Relaxed structures: CdHgPI

One point defect at a time was put into CdHgPI: I vacancy; P-on-I antisite; Hg vacancy. The perfect cell has 32 atoms. Its lattice was held, and the atoms relaxed.

A neutral I vacancy in CdHgPI (Pmm2), 32-atom cell, relaxed in PBEsol (VASP):
{"group": "Fmm2", "cell": {"a": 17.698, "b": 17.868, "c": 12.727}, "sites": [["Cd", "8c", 0, 0.1273, 0.8783], ["Cd", "8c", 0, 0.1354, 0.3556], ["Cd", "16e", 0.2485, 0.1241, 0.8759], ["Hg", "8d", 0.1242, 0, 0.2007], ["Hg", "8d", 0.1263, 0, 0.7195], ["Hg", "16e", 0.1297, 0.2493, 0.2007], ["I", "4a", 0, 0, 0.0248], ["I", "8b", 0.25, 0.25, 0.0231], ["I", "8c", 0, 0.2464, 0.5256], ["I", "8d", 0.2451, 0, 0.526], ["P", "16e", 0.1238, 0.1271, 0.782], ["P", "16e", 0.1278, 0.1243, 0.2788]]}

A neutral P-on-I antisite in CdHgPI (Pmm2), 32-atom cell, relaxed in PBEsol (VASP):
{"group": "Fmm2", "cell": {"a": 17.698, "b": 17.868, "c": 12.727}, "sites": [["Cd", "8c", 0, 0.1143, 0.4006], ["Cd", "8c", 0, 0.1215, 0.8701], ["Cd", "16e", 0.2483, 0.1232, 0.8707], ["Hg", "8d", 0.1027, 0, 0.6563], ["Hg", "8d", 0.1218, 0, 0.2115], ["Hg", "16e", 0.1211, 0.2471, 0.7161], ["I", "4a", 0, 0, 0.0264], ["I", "8b", 0.25, 0.25, 0.0209], ["I", "8c", 0, 0.2461, 0.0239], ["I", "8d", 0.2466, 0, 0.0253], ["P", "4a", 0, 0, 0.5228], ["P", "16e", 0.1215, 0.1255, 0.2892], ["P", "16e", 0.1242, 0.1159, 0.7712]]}

A neutral Hg vacancy in CdHgPI (Pmm2), 32-atom cell, spin-polarized, relaxed in PBEsol (VASP):
{"group": "Fmm2", "cell": {"a": 17.698, "b": 17.868, "c": 12.727}, "sites": [["Cd", "16e", 0.1252, 0.1224, 0.0056], ["Cd", "16e", 0.1278, 0.1224, 0.4917], ["Hg", "4a", 0, 0, 0.8297], ["Hg", "8b", 0.25, 0.25, 0.3285], ["Hg", "8c", 0, 0.2489, 0.8399], ["Hg", "8d", 0.249, 0, 0.8224], ["I", "8d", 0.1206, 0, 0.1562], ["I", "8d", 0.1229, 0, 0.6451], ["I", "16e", 0.1229, 0.2466, 0.6464], ["P", "8c", 0, 0.1231, 0.9107], ["P", "8c", 0, 0.1243, 0.4039], ["P", "16e", 0.2468, 0.1242, 0.902]]}
